Relaxed structures: R-3m RbHoO2(0001) on P63/mmc MoSe2(0001)

2 cells of RbHoO2(0001) on 2 of MoSe2(0001), with [11-20] along [11-20]; the film is strained by −3.9% and −3.9% in the plane and +2.0% along its normal. The learned potential PET-MAD placed the film on the substrate, for up to three pairs of terminations. DFT then relaxed up to 6 Å on each side of the interface, with the rest of the substrate held and the rest of the film rigid, and the same atoms of each slab alone.

The interface (6 Ho, 8 Mo, 12 O, 6 Rb and 16 Se atoms), relaxed in r2SCAN+rVV10:
48
Lattice="3.31 0 0 0 5.733 0 0 0 60.48" pbc="T T F"
Se 1.66 0.955 7.407
Se 0.005 3.822 7.407
Mo 0.003 1.91 9.061
Mo 1.658 4.777 9.061
Se 1.657 0.954 10.71
Se 0.002 3.821 10.71
Se 0 1.911 13.995
Se 1.655 4.777 13.995
Mo 1.655 0.956 15.654
Mo 0 3.822 15.654
Se 0 1.911 17.314
Se 1.655 4.777 17.314
Se 1.655 0.956 20.558
Se 0 3.822 20.558
Mo 0 1.911 22.217
Mo 1.655 4.777 22.217
Se 1.655 0.956 23.877
Se 0 3.822 23.877
Se 0.062 1.931 27.147
Se 1.717 4.797 27.142
Mo 1.718 0.967 28.804
Mo 0.062 3.851 28.805
Se 0.064 1.934 30.45
Se 1.718 4.795 30.466
Rb 1.776 1.188 33.702
O 0.128 0.171 35.584
O 1.784 2.917 35.68
Ho 1.784 4.872 36.7
Ho 0.129 2.022 36.853
O 1.784 1.026 38.01
O 0.129 3.964 37.955
Rb 0.132 0.104 40.075
Rb 1.786 2.971 40.075
O 0.131 2.016 42.189
O 1.786 4.883 42.189
Ho 1.786 1.06 43.377
Ho 0.131 3.927 43.377
O 0.131 0.105 44.565
O 1.786 2.972 44.565
Rb 0.132 2.015 46.677
Rb 1.786 4.882 46.677
O 1.783 1.091 48.738
O 0.128 3.891 48.786
Ho 0.13 0.096 49.914
Ho 1.785 2.979 50.058
O 1.785 4.932 51.109
O 0.13 1.954 51.199
Rb 1.785 0.936 53.066

The strained slab of R-3m RbHoO2(0001) alone (6 Ho, 12 O and 6 Rb atoms), relaxed in r2SCAN+rVV10:
24
Lattice="3.31 0 0 0 5.733 0 0 0 33.6" pbc="T T F"
Rb 1.801 1.204 7.195
O 0.145 0.182 8.98
O 1.8 2.926 9.085
Ho 1.8 4.878 10.128
Ho 0.145 2.032 10.285
O 1.8 1.032 11.418
O 0.145 3.975 11.365
Rb 0.146 0.113 13.501
Rb 1.801 2.979 13.501
O 0.145 2.024 15.615
O 1.8 4.891 15.615
Ho 1.8 1.068 16.803
Ho 0.145 3.935 16.803
O 0.145 0.113 17.991
O 1.8 2.98 17.991
Rb 0.146 2.023 20.103
Rb 1.801 4.89 20.103
O 1.797 1.099 22.164
O 0.142 3.899 22.212
Ho 0.144 0.104 23.34
Ho 1.799 2.987 23.484
O 1.799 4.94 24.535
O 0.144 1.962 24.625
Rb 1.799 0.945 26.491
